Relaxed crystal structures

IrAs2 (P21/c), relaxed in r2SCAN:
{"group": "P2_1/c", "cell": {"a": 6.09, "b": 6.097, "c": 6.189, "beta": 112.89}, "sites": [["Ir", "4e", 0.2275, 0.0004, 0.2085], ["As", "4e", 0.1616, 0.1291, 0.8161], ["As", "4e", 0.3456, 0.6256, 0.1265]]}

ZrTe4 (P4/mcc), relaxed in r2SCAN:
{"group": "P4/mcc", "cell": {"a": 6.644, "c": 7.384}, "sites": [["Zr", "2a", 0, 0, 0.25], ["Te", "8m", 0.1364, 0.3304, 0]]}

Ge2Te3 (P1), relaxed in r2SCAN:
{"group": "P1", "cell": {"a": 7.7, "b": 13.675, "c": 7.548, "alpha": 90.08, "beta": 73, "gamma": 90.41}, "sites": [["Ge", "1a", 0, 0.3333, 0.674], ["Ge", "1a", 0.1004, 0.332, 0.3374], ["Ge", "1a", 0.3832, 0.1687, 0.5558], ["Ge", "1a", 0.7119, 0.169, 0.4551], ["Ge", "1a", 0.6283, 0.7662, 0.587], ["Ge", "1a", 0.5192, 0.9117, 0.4662], ["Ge", "1a", 0.1365, 0.7377, 0.5731], ["Ge", "1a", 1.0116, 0.5903, 0.4706], ["Te", "1a", 0.3141, 0.0078, 0.7453], ["Te", "1a", 0.2939, 0.3182, 0.7705], ["Te", "1a", 0.3241, 0.6924, 0.7962], ["Te", "1a", 0.7962, 0.1798, 0.7655], ["Te", "1a", 0.8474, 0.4992, 0.7801], ["Te", "1a", 0.8375, 0.8139, 0.7872], ["Te", "1a", 0.7937, 0.0094, 0.2617], ["Te", "1a", 0.8075, 0.3189, 0.2392], ["Te", "1a", 0.7898, 0.6594, 0.3026], ["Te", "1a", 0.3004, 0.1789, 0.2441], ["Te", "1a", 0.2675, 0.4955, 0.2355], ["Te", "1a", 0.3186, 0.8336, 0.2787]]}
